Relaxed surfaces of CsBO2 (I4/mcm)

Miller indices refer to the conventional cell with roughly a = 6.5 Å, c = 7.8 Å. A slab's termination, or an adsorbate's site, needn't be the most stable one. Unless it was free, the lattice is the bulk crystal's, which may come from another functional.

A (112) slab (8 B, 8 Cs and 16 O atoms), relaxed in r2SCAN:
32
Lattice="6.0489 0 0 0 9.2021 0 0 0 26.9765" pbc="T T F"
O 4.045 6.902 8.625
Cs 2.221 4.624 9.001
Cs 2.221 9.179 9.001
O 5.194 1.041 9.153
B 5.203 2.301 9.152
O 5.194 3.56 9.153
B 5.176 6.902 9.17
O 0.25 6.902 9.749
O 1.821 2.301 11.098
B 2.754 2.301 11.945
B 2.717 6.902 11.945
Cs 5.75 4.609 12.018
O 2.715 5.641 11.956
O 2.715 8.162 11.956
Cs 5.75 9.194 12.018
O 3.681 2.301 12.799
O 5.22 6.902 14.178
Cs 3.151 0.008 14.959
O 0.137 1.04 15.021
B 0.135 2.301 15.031
O 0.137 3.561 15.021
Cs 3.151 4.593 14.959
B 0.098 6.902 15.031
O 1.031 6.902 15.878
O 2.602 2.301 17.227
B 3.725 2.301 17.807
O 3.707 5.642 17.824
B 3.698 6.902 17.824
O 3.707 8.161 17.824
Cs 0.631 0.023 17.976
Cs 0.631 4.578 17.976
O 4.856 2.301 18.351

A (100) slab (8 B, 8 Cs and 16 O atoms), relaxed in r2SCAN:
32
Lattice="6.5069 0 0 0 7.8535 0 0 0 27.9223" pbc="T T F"
O 1.096 0 8.389
O 5.411 3.927 8.389
B 0.072 0 9.111
Cs 3.253 1.963 9.133
B 6.434 3.927 9.111
Cs 3.253 5.89 9.133
O 5.559 0 9.862
O 0.948 3.927 9.862
O 2.389 0 11.504
O 4.118 3.927 11.504
Cs 0 1.963 12.288
Cs 0 5.89 12.288
B 3.28 0 12.394
B 3.226 3.927 12.394
O 4.182 0 13.274
O 2.325 3.927 13.274
O 0.929 0 14.648
O 5.578 3.927 14.648
B 0.027 0 15.529
B 6.48 3.927 15.529
Cs 3.253 1.963 15.634
Cs 3.253 5.89 15.634
O 5.642 0 16.418
O 0.864 3.927 16.418
O 2.306 0 18.06
O 4.201 3.927 18.06
B 3.326 0 18.811
Cs 0 1.963 18.789
B 3.181 3.927 18.811
Cs 0 5.89 18.789
O 4.349 0 19.533
O 2.158 3.927 19.533

A (101) slab (12 B, 12 Cs and 24 O atoms), relaxed in r2SCAN:
48
Lattice="6.5069 0 0 0 10.1988 0 0 0 31.4116" pbc="T T F"
Cs 0.164 1.588 8.215
O 4.444 3.396 8.706
O 0.769 9.073 8.922
B 3.41 3.042 9.323
B 6.496 8.342 9.587
O 2.36 2.668 9.918
O 5.692 7.653 10.267
Cs 6.491 4.702 10.705
Cs 3.23 9.475 10.693
O 5.619 1.445 11.116
O 2.298 6.709 11.521
B 6.495 0.918 11.854
B 3.225 6.058 12.065
O 0.87 0.401 12.59
O 4.15 5.414 12.634
Cs 3.233 2.454 13.12
Cs 6.449 7.569 13.284
O 4.089 9.671 13.748
O 0.855 4.487 13.751
B 3.2 9.09 14.428
B 6.47 3.949 14.46
O 2.318 8.509 15.113
O 5.577 3.41 15.167
Cs 6.463 0.418 15.696
Cs 3.209 5.449 15.716
O 2.324 2.458 16.244
O 5.571 7.558 16.299
B 3.216 1.919 16.952
B 6.454 6.977 16.984
O 4.109 1.38 17.66
O 0.835 6.396 17.663
Cs 3.196 8.498 18.127
Cs 6.487 3.414 18.291
O 0.896 0.453 18.778
O 4.123 5.467 18.821
B 6.479 10.008 19.346
B 3.241 4.95 19.557
O 5.551 9.358 19.891
O 2.365 4.423 20.296
Cs 3.237 1.166 20.707
Cs 6.484 6.592 20.718
O 2.439 8.414 21.144
O 5.613 3.2 21.493
B 3.242 7.725 21.824
B 0.157 2.826 22.089
O 4.022 6.994 22.49
O 1.191 2.472 22.706
Cs 3.418 4.28 23.196

A (001) slab (6 B, 6 Cs and 12 O atoms), relaxed in r2SCAN:
24
Lattice="6.5069 0 0 0 6.5069 0 0 0 28.1602" pbc="T T F"
O 5.618 2.365 8.633
B 0 3.253 8.589
O 0.889 4.142 8.633
Cs 0 0 10.157
Cs 3.253 3.253 10.157
B 3.253 0 12.137
O 4.144 0.891 12.128
O 0.891 2.362 12.105
B 0 3.253 12.095
O 5.615 4.145 12.105
O 2.363 5.616 12.128
Cs 0 0 14.08
Cs 3.253 3.253 14.08
B 3.253 0 16.023
O 2.363 0.891 16.032
O 4.144 5.616 16.032
O 5.615 2.362 16.055
B 0 3.253 16.065
O 0.891 4.145 16.055
Cs 0 0 18.003
Cs 3.253 3.253 18.003
O 0.889 2.365 19.527
O 5.618 4.142 19.527
B 0 3.253 19.571
